Relaxed structures from a DFT study of interstitial Mg in In3AlAs4 (P-43m)

They can include metastable forms and reference structures, such as a clean host or a free molecule. Learned potentials proposed many of the starting structures, and made any amorphous part.

A periodic cell (Al6As24In18Mg, charge +2), relaxed in r2SCAN+rVV10:
49
Lattice="-5.9727 -5.9727 5.9727 -5.9727 5.9727 5.9727 -5.9727 0 -11.9455" pbc="T T T"
As -7.392 1.377 -7.449
In -8.969 -2.877 -5.993
Al -5.981 -0.006 -5.966
In -8.968 2.847 -5.991
As -4.544 1.419 -4.564
As -10.547 -4.527 -4.522
As -7.391 -1.429 -4.53
As -10.541 1.378 -4.526
In -11.908 3.049 -3.067
In -8.946 -0.009 -2.984
In -3.012 -0.02 -2.997
In -12 -2.923 -2.937
In -5.914 2.91 -2.928
As -4.565 -1.439 -1.451
As -13.356 1.441 -1.477
As -10.482 -1.445 -1.432
As -7.42 1.413 -1.424
As -10.543 4.501 -1.395
In -8.949 -3.001 0.012
Mg -14.937 -0.013 -0.015
Al -11.866 -0.005 -0.005
Al -5.984 -0.023 -0.014
Al -0.098 -0.011 -0.023
In -8.949 2.965 0.011
As -13.357 -1.474 1.443
As -7.404 -1.441 1.421
As -1.482 -1.445 1.403
As -10.504 1.427 1.441
As -4.545 1.413 1.394
As -7.419 4.553 1.419
In -6.045 2.913 2.901
In -5.999 -3.005 2.967
In -8.947 -0.015 2.969
In -3.019 -0.007 2.956
In -11.947 2.969 2.978
In -14.943 -0.019 3.1
As -7.431 -4.551 4.507
As -10.515 -1.417 4.524
As -4.58 -1.427 4.499
As -13.365 1.436 4.549
As -7.418 1.424 4.539
As -4.579 4.503 4.5
In -8.987 -3.008 5.933
Al -5.983 -0.005 5.941
In -8.993 2.974 5.932
Al -11.955 -0.02 5.958
As -7.396 -1.471 7.341
As -10.548 1.439 7.368
In -8.969 -0.013 8.813

A periodic cell (Al6As24In18Mg), relaxed in r2SCAN+rVV10:
49
Lattice="-5.9727 -5.9727 5.9727 -5.9727 5.9727 5.9727 -5.9727 0 -11.9455" pbc="T T T"
As -7.373 1.412 -7.379
As -10.522 4.518 -7.376
In -9.193 -2.753 -6.276
In -8.925 2.997 -5.958
Al -6.043 -0.089 -5.898
As -10.343 -4.566 -4.574
As -10.486 1.398 -4.551
As -4.557 1.402 -4.56
As -7.41 -1.634 -4.518
As -13.357 -1.428 -4.539
As -13.297 4.558 -4.478
In -11.914 -3.094 -3.076
In -8.934 -0.095 -3.028
In -2.895 0.108 -2.991
In -11.992 2.844 -2.963
In -5.62 -2.744 -2.722
As -10.452 -1.605 -1.539
As -7.425 1.42 -1.482
As -13.421 1.363 -1.342
As -4.312 -1.113 -1.168
As -10.692 4.288 -1.233
In -8.917 -3.118 -0.092
Al -11.808 -0.151 -0.149
Al -17.844 0.005 0.025
Al -6.009 0.103 0.062
In -8.95 2.866 0.081
As -7.463 -1.443 1.344
As -13.388 -1.34 1.436
As -10.617 1.368 1.444
As -4.559 1.546 1.437
As -7.421 4.57 1.403
Mg -13.459 1.554 1.549
In -11.963 -2.971 2.941
In -6.002 -2.951 2.901
In -2.954 0.106 2.909
In -9 -0.045 2.961
In -6.004 3.042 3.005
In -15.168 -0.239 3.236
As -4.749 -1.159 4.31
As -13.316 1.396 4.367
As -10.519 -1.464 4.526
As -7.493 1.48 4.509
As -7.305 -4.488 4.569
In -8.938 -2.96 5.949
Al -11.94 -0.003 5.912
Al -6.057 0.087 5.956
In -8.916 3.037 6.049
As -10.51 1.424 7.388
In -8.979 -0.045 8.977

A periodic cell (Al6As24In18Mg, charge +1, atomic moments summing to 0.5 μB), relaxed in r2SCAN+rVV10:
49
Lattice="-5.9727 -5.9727 5.9727 -5.9727 5.9727 5.9727 -5.9727 0 -11.9455" pbc="T T T"
In -8.944 -0.007 -8.97
As -7.365 1.407 -7.432
In -8.96 -2.875 -5.977
Al -5.963 0.009 -5.955
In -8.958 2.871 -5.978
As -10.538 -4.517 -4.503
As -7.387 -1.409 -4.517
As -10.542 1.399 -4.519
As -4.511 1.405 -4.536
In -5.949 -2.961 -2.97
In -8.963 -0.006 -2.971
In -2.95 -0.009 -2.975
In -11.91 3.077 -3.047
In -11.968 -2.886 -2.934
In -5.919 2.892 -2.916
As -13.347 1.457 -1.472
As -10.485 -1.425 -1.385
As -4.534 -1.405 -1.434
As -7.423 1.404 -1.404
As -10.517 4.536 -1.396
In -8.942 -2.996 0.037
Mg -14.929 -0.02 -0.003
Al -11.896 0.009 0.01
Al -5.972 -0.006 -0.004
Al -0.043 0.004 -0.01
In -8.95 2.974 0.016
As -7.409 -1.404 1.428
As -1.458 -1.431 1.387
As -4.51 1.389 1.395
As -10.527 1.453 1.448
As -7.397 4.531 1.428
As -13.334 -1.474 1.465
In -6.004 2.886 2.903
In -5.99 -2.96 2.964
In -8.983 -0.004 2.975
In -14.906 0.005 3.1
As -7.382 -4.52 4.524
As -10.516 -1.434 4.545
As -4.56 -1.404 4.515
As -7.422 1.413 4.531
As -4.58 4.502 4.501
As -13.341 1.463 4.568
In -8.972 2.979 5.928
In -8.967 -3.004 5.95
Al -11.948 -0.019 5.973
Al -5.986 0.007 5.956
As -7.405 -1.44 7.366
As -10.55 1.467 7.369
In -8.982 0.012 8.835

A periodic cell (Al6As24In18Mg, charge +2), relaxed in r2SCAN+rVV10:
49
Lattice="-5.9727 -5.9727 5.9727 -5.9727 5.9727 5.9727 -5.9727 0 -11.9455" pbc="T T T"
As -7.441 1.379 -7.393
In -8.933 -3.01 -6.144
Al -5.948 0.004 -5.995
In -8.977 2.987 -6.009
As -10.531 1.441 -4.582
As -10.472 -4.535 -4.532
As -7.396 -1.474 -4.535
As -4.547 1.374 -4.503
As -13.35 4.551 -4.547
In -12.093 -3.009 -2.998
Mg -8.947 -2.994 -3.005
In -2.929 -0.014 -2.972
In -8.944 0.14 -3.006
In -11.944 2.981 -3.011
As -10.492 -1.464 -1.467
As -13.343 1.371 -1.5
As -4.485 -1.429 -1.416
As -7.361 1.439 -1.423
As -10.524 4.49 -1.409
Al -11.95 0.003 0
Al -5.959 -0.026 -0.012
In -8.914 2.98 0.007
In -8.961 -3.009 0.133
As -13.336 -1.49 1.383
As -7.372 -1.436 1.441
As -10.446 1.374 1.392
As -4.555 1.423 1.413
As -7.38 4.551 1.417
In -2.998 -0.012 2.938
In -11.915 -2.99 2.988
In -5.959 -3.016 2.974
In -14.913 -0.163 2.974
In -8.912 -0.014 3.002
In -11.758 2.964 2.969
In -5.96 2.987 2.974
As -10.509 -1.417 4.522
As -4.545 -1.428 4.5
As -13.381 1.442 4.499
As -7.366 1.425 4.534
As -7.388 -4.527 4.551
Al -5.978 5.963 5.948
In -8.989 -3.002 5.952
Al -11.914 -0.01 5.975
Al -5.963 -0.025 5.957
In -8.905 2.973 5.969
As -7.429 -1.436 7.359
As -10.501 1.444 7.372
In -8.982 -0.02 8.912
As -10.512 -1.418 10.499

A periodic cell (Al12As48In36Mg, charge +2), relaxed in r2SCAN+rVV10:
97
Lattice="5.9727 11.9455 5.9727 5.9727 5.9727 -11.9455 -5.9727 11.9455 -5.9727" pbc="T T T"
As 1.404 19.368 -16.469
In 2.986 17.921 -14.788
As 4.517 13.36 -13.36
As 4.544 25.327 -13.351
As 1.399 16.459 -13.345
As 4.571 19.373 -13.339
Al 5.973 11.958 -11.934
In 2.99 14.93 -11.919
Al 0 17.925 -11.931
Al 5.977 17.91 -11.925
In 2.985 20.907 -11.915
Al 5.967 23.868 -11.948
As 4.541 10.514 -10.534
As 1.43 13.352 -10.512
As 7.401 13.383 -10.516
As -1.456 16.503 -10.528
As 4.545 16.489 -10.509
As 1.426 19.342 -10.509
As 4.546 22.464 -10.508
As 7.373 25.288 -10.49
In 0.009 8.956 -8.963
In 3.006 11.95 -8.953
In 8.956 11.973 -8.952
In 5.974 14.935 -8.955
In 0.058 15.002 -9.023
In 2.989 17.92 -8.958
In 8.937 17.916 -8.959
In 0.005 20.907 -8.957
In 5.969 20.898 -8.961
In 2.983 23.891 -8.964
In 8.959 23.864 -8.957
In 5.956 26.873 -8.96
In 5.919 9.03 -8.888
As 4.54 7.383 -7.403
As 1.449 10.502 -7.415
As 7.427 10.531 -7.383
As -1.406 13.396 -7.421
As 4.557 13.371 -7.4
As 1.436 16.489 -7.385
As 7.394 16.492 -7.399
As 4.546 19.341 -7.405
As 10.495 19.357 -7.414
As 1.43 22.465 -7.406
As 7.396 22.455 -7.403
As 4.54 25.314 -7.405
In 3.007 8.964 -5.968
Mg -2.987 11.945 -5.973
Al 0.099 11.943 -5.969
Al 5.976 11.948 -5.965
In 3.009 14.928 -5.977
In 8.936 14.933 -5.973
In -2.985 15.075 -5.97
Al 0.004 17.93 -5.982
Al 5.968 17.916 -5.975
Al 11.848 17.914 -5.975
In 2.986 20.901 -6.003
In 8.941 20.901 -5.972
Al 5.977 23.892 -5.991
As 1.429 7.405 -4.565
As 1.455 19.337 -4.558
As 4.57 22.436 -4.576
As -1.408 10.493 -4.521
As 4.555 10.517 -4.542
As 1.45 13.387 -4.532
As 7.399 13.372 -4.541
As -1.399 16.523 -4.513
As 4.552 16.485 -4.549
As 10.494 16.478 -4.533
As 7.394 19.345 -4.549
In -0.061 20.837 -3.058
In 2.986 23.893 -3.13
In 2.99 6 -2.986
In 3.006 11.945 -2.988
In 0.014 14.932 -2.98
In 5.971 14.927 -2.99
In 2.985 17.891 -2.997
In 8.94 17.923 -2.99
In 0.059 8.893 -2.913
As 1.4 4.573 -1.456
As 4.57 19.312 -1.457
As 1.407 22.44 -1.453
As 4.547 7.411 -1.426
As 1.437 10.534 -1.425
As 4.546 13.375 -1.43
As 1.434 16.486 -1.424
As 7.397 16.488 -1.435
In 2.988 8.961 0.003
Al 5.969 11.938 -0.019
In 2.985 14.92 -0.003
In 8.96 14.936 -0.028
Al 5.977 17.896 0.003
In 2.987 20.759 -0.002
As 4.538 10.536 1.427
As 1.428 13.375 1.429
As 7.374 13.402 1.396
As 4.539 16.483 1.421
In 5.958 14.931 2.982

A periodic cell (Al6As24In18Mg, charge +2), relaxed in HSE06:
49
Lattice="-5.9727 -5.9727 5.9727 -5.9727 5.9727 5.9727 -5.9727 0 -11.9455" pbc="T T T"
As -7.395 1.38 -7.448
In -8.969 -2.872 -5.988
Al -5.979 -0.005 -5.968
In -8.967 2.844 -5.988
As -4.544 1.423 -4.562
As -10.547 -4.536 -4.531
As -7.391 -1.426 -4.53
As -10.54 1.38 -4.528
In -11.909 3.042 -3.064
In -8.948 -0.011 -2.984
In -3.013 -0.023 -3
In -11.998 -2.931 -2.939
In -5.919 2.914 -2.933
As -4.563 -1.439 -1.451
As -13.362 1.438 -1.47
As -10.485 -1.449 -1.435
As -7.42 1.416 -1.428
As -10.54 4.502 -1.402
In -8.949 -3 0.013
Mg -14.939 -0.013 -0.014
Al -11.861 -0.004 -0.005
Al -5.984 -0.022 -0.014
Al -0.106 -0.008 -0.024
In -8.952 2.964 0.008
As -13.365 -1.467 1.438
As -1.48 -1.452 1.408
As -7.405 -1.441 1.422
As -10.502 1.429 1.444
As -4.544 1.416 1.398
As -7.419 4.547 1.419
In -6.043 2.915 2.904
In -5.993 -3.001 2.966
In -8.95 -0.021 2.971
In -3.017 -0.011 2.954
In -11.945 2.971 2.977
In -14.942 -0.015 3.104
As -7.434 -4.545 4.501
As -10.518 -1.424 4.526
As -4.574 -1.425 4.501
As -13.365 1.439 4.549
As -7.419 1.424 4.534
As -4.571 4.507 4.507
In -8.986 -3.009 5.934
Al -5.987 -0.006 5.941
In -8.99 2.975 5.928
Al -11.955 -0.019 5.96
As -7.398 -1.472 7.346
As -10.543 1.441 7.368
In -8.968 -0.015 8.811

A periodic cell (Al6As24In18Mg, charge +1, net moment 1 μB), relaxed in HSE06:
49
Lattice="-5.9727 -5.9727 5.9727 -5.9727 5.9727 5.9727 -5.9727 0 -11.9455" pbc="T T T"
As -7.372 1.406 -7.434
In -8.959 -2.869 -5.975
Al -5.961 0.01 -5.958
In -8.958 2.868 -5.977
As -10.532 -4.517 -4.509
As -7.388 -1.406 -4.517
As -10.536 1.398 -4.517
As -4.513 1.414 -4.537
In -5.954 -2.967 -2.976
In -8.961 -0.008 -2.966
In -2.961 -0.013 -2.983
In -11.908 3.072 -3.046
In -11.969 -2.891 -2.934
In -5.919 2.897 -2.916
As -13.353 1.458 -1.467
As -10.49 -1.426 -1.391
As -4.537 -1.415 -1.438
As -7.419 1.408 -1.404
As -10.516 4.533 -1.399
In -8.944 -2.991 0.033
Mg -14.929 -0.019 -0.003
Al -11.891 0.01 0.013
Al -5.971 -0.009 -0.004
Al -0.047 0.006 -0.013
In -8.95 2.972 0.016
As -7.406 -1.414 1.432
As -1.452 -1.432 1.393
As -4.516 1.399 1.396
As -7.398 4.532 1.424
As -13.34 -1.471 1.464
As -10.519 1.451 1.453
In -6.009 2.894 2.906
In -5.985 -2.965 2.969
In -8.975 -0.008 2.98
In -2.975 -0.008 2.968
In -14.912 0.001 3.1
As -7.391 -4.523 4.517
As -10.513 -1.435 4.546
As -4.556 -1.403 4.515
As -7.422 1.419 4.533
As -4.573 4.503 4.505
As -13.347 1.463 4.564
In -8.965 -3.004 5.949
In -8.97 2.983 5.932
Al -11.947 -0.013 5.971
Al -5.986 0.008 5.958
As -7.404 -1.442 7.37
As -10.543 1.466 7.374
In -8.976 0.007 8.836

A periodic cell (Al6As24In18Mg), relaxed in HSE06:
49
Lattice="-5.9727 -5.9727 5.9727 -5.9727 5.9727 5.9727 -5.9727 0 -11.9455" pbc="T T T"
As -7.378 1.417 -7.384
As -10.515 4.519 -7.379
In -9.185 -2.758 -6.265
In -8.925 2.995 -5.955
Al -6.039 -0.08 -5.902
As -10.348 -4.568 -4.575
As -4.551 1.406 -4.557
As -7.407 -1.624 -4.521
As -13.36 -1.434 -4.536
As -10.487 1.402 -4.549
As -13.302 4.554 -4.481
In -11.912 -3.093 -3.074
In -8.935 -0.09 -3.028
In -2.896 0.102 -2.991
In -11.991 2.849 -2.963
In -5.627 -2.748 -2.728
As -10.451 -1.603 -1.539
As -7.426 1.42 -1.481
As -13.42 1.369 -1.345
As -4.318 -1.122 -1.173
As -10.685 4.295 -1.24
In -8.917 -3.114 -0.091
Al -11.813 -0.147 -0.146
Al -17.848 0.002 0.021
Al -6.009 0.101 0.064
In -8.952 2.867 0.079
As -7.465 -1.445 1.351
As -13.388 -1.344 1.438
As -10.616 1.371 1.441
As -4.556 1.542 1.44
As -7.422 4.564 1.405
Mg -13.458 1.559 1.55
In -11.965 -2.975 2.942
In -6.005 -2.953 2.903
In -2.956 0.099 2.911
In -8.998 -0.038 2.96
In -6.001 3.042 3.004
In -15.16 -0.231 3.228
As -4.743 -1.172 4.319
As -13.318 1.395 4.371
As -10.519 -1.462 4.52
As -7.486 1.48 4.509
As -7.314 -4.488 4.567
Al -11.94 -0.005 5.915
In -8.942 -2.96 5.951
Al -6.057 0.083 5.959
In -8.916 3.034 6.046
As -10.509 1.428 7.389
In -8.976 -0.04 8.974

A periodic cell (Al6As24In18Mg, charge +2), relaxed in DD-RSH-CAM:
49
Lattice="-5.9727 -5.9727 5.9727 -5.9727 5.9727 5.9727 -5.9727 0 -11.9455" pbc="T T T"
As -7.391 1.376 -7.447
In -8.969 -2.872 -5.988
Al -5.979 -0.005 -5.967
In -8.967 2.842 -5.988
As -4.547 1.421 -4.565
As -10.548 -4.538 -4.533
As -7.387 -1.423 -4.532
As -10.544 1.376 -4.529
In -11.911 3.042 -3.064
In -8.948 -0.012 -2.983
In -3.014 -0.022 -3
In -11.996 -2.931 -2.94
In -5.921 2.916 -2.934
As -13.361 1.435 -1.469
As -10.488 -1.446 -1.432
As -4.566 -1.435 -1.449
As -7.418 1.414 -1.425
As -10.545 4.503 -1.397
In -8.948 -2.999 0.013
Mg -14.939 -0.013 -0.014
Al -11.863 -0.004 -0.005
Al -5.984 -0.021 -0.014
Al -0.103 -0.008 -0.023
In -8.952 2.964 0.009
As -13.364 -1.465 1.436
As -7.401 -1.438 1.42
As -1.477 -1.448 1.405
As -10.506 1.425 1.44
As -4.547 1.414 1.395
As -7.416 4.551 1.417
In -6.041 2.916 2.905
In -5.994 -3.002 2.966
In -8.949 -0.02 2.971
In -3.017 -0.011 2.953
In -11.945 2.971 2.977
In -14.942 -0.017 3.105
As -7.431 -4.548 4.504
As -10.521 -1.42 4.527
As -4.578 -1.422 4.503
As -7.415 1.423 4.537
As -4.572 4.509 4.51
As -13.362 1.437 4.552
In -8.986 -3.009 5.933
Al -5.987 -0.005 5.941
In -8.991 2.975 5.928
Al -11.955 -0.019 5.96
As -7.394 -1.472 7.342
As -10.546 1.438 7.365
In -8.967 -0.016 8.81

A periodic cell (Al6As24In18Mg, charge +1, net moment 1 μB), relaxed in DD-RSH-CAM:
49
Lattice="-5.9727 -5.9727 5.9727 -5.9727 5.9727 5.9727 -5.9727 0 -11.9455" pbc="T T T"
In -8.944 -0.007 -8.97
As -7.365 1.407 -7.432
In -8.96 -2.875 -5.977
Al -5.963 0.009 -5.955
In -8.958 2.871 -5.978
As -10.538 -4.517 -4.503
As -7.387 -1.409 -4.517
As -10.542 1.399 -4.519
As -4.511 1.405 -4.536
In -5.949 -2.961 -2.97
In -8.963 -0.006 -2.971
In -2.95 -0.009 -2.975
In -11.91 3.077 -3.047
In -11.968 -2.886 -2.934
In -5.919 2.892 -2.916
As -13.347 1.457 -1.472
As -10.485 -1.425 -1.385
As -4.534 -1.405 -1.434
As -7.423 1.404 -1.404
As -10.517 4.536 -1.396
In -8.942 -2.996 0.037
Mg -14.929 -0.02 -0.003
Al -11.896 0.009 0.01
Al -5.972 -0.006 -0.004
Al -0.043 0.004 -0.01
In -8.95 2.974 0.016
As -7.409 -1.404 1.428
As -1.458 -1.431 1.387
As -4.51 1.389 1.395
As -10.527 1.453 1.448
As -7.397 4.531 1.428
As -13.334 -1.474 1.465
In -6.004 2.886 2.903
In -5.99 -2.96 2.964
In -8.983 -0.004 2.975
In -14.906 0.005 3.1
As -7.382 -4.52 4.524
As -10.516 -1.434 4.545
As -4.56 -1.404 4.515
As -7.422 1.413 4.531
As -4.58 4.502 4.501
As -13.341 1.463 4.568
In -8.972 2.979 5.928
In -8.967 -3.004 5.95
Al -11.948 -0.019 5.973
Al -5.986 0.007 5.956
As -7.405 -1.44 7.366
As -10.55 1.467 7.369
In -8.982 0.012 8.835

A periodic cell (Al6As24In18Mg), relaxed in DD-RSH-CAM:
49
Lattice="-5.9727 -5.9727 5.9727 -5.9727 5.9727 5.9727 -5.9727 0 -11.9455" pbc="T T T"
As -7.374 1.414 -7.38
As -10.516 4.519 -7.375
In -9.186 -2.758 -6.267
In -8.922 2.995 -5.953
Al -6.041 -0.082 -5.898
As -10.344 -4.57 -4.577
As -10.487 1.398 -4.552
As -4.555 1.403 -4.56
As -7.404 -1.629 -4.522
As -13.356 -1.431 -4.536
As -13.296 4.556 -4.483
In -11.912 -3.097 -3.076
In -8.934 -0.092 -3.03
In -2.894 0.104 -2.993
In -11.992 2.845 -2.964
In -5.624 -2.75 -2.729
As -10.454 -1.602 -1.536
As -7.424 1.417 -1.482
As -13.422 1.37 -1.34
As -4.323 -1.117 -1.172
As -10.69 4.294 -1.235
In -8.916 -3.119 -0.092
Al -11.814 -0.145 -0.145
Al -17.845 0.003 0.023
Al -6.013 0.103 0.065
In -8.95 2.864 0.082
As -7.464 -1.444 1.348
As -13.389 -1.337 1.438
As -10.621 1.372 1.443
As -4.559 1.54 1.437
As -7.42 4.569 1.398
Mg -13.459 1.558 1.549
In -11.968 -2.975 2.938
In -6.005 -2.953 2.903
In -2.953 0.101 2.91
In -8.998 -0.038 2.96
In -6.002 3.045 3.003
In -15.161 -0.232 3.23
As -4.746 -1.166 4.322
As -13.313 1.394 4.367
As -10.523 -1.461 4.521
As -7.485 1.479 4.51
As -7.309 -4.491 4.573
Al -11.94 -0.003 5.912
In -8.94 -2.958 5.952
Al -6.058 0.085 5.961
In -8.916 3.035 6.047
As -10.512 1.424 7.385
In -8.977 -0.039 8.974
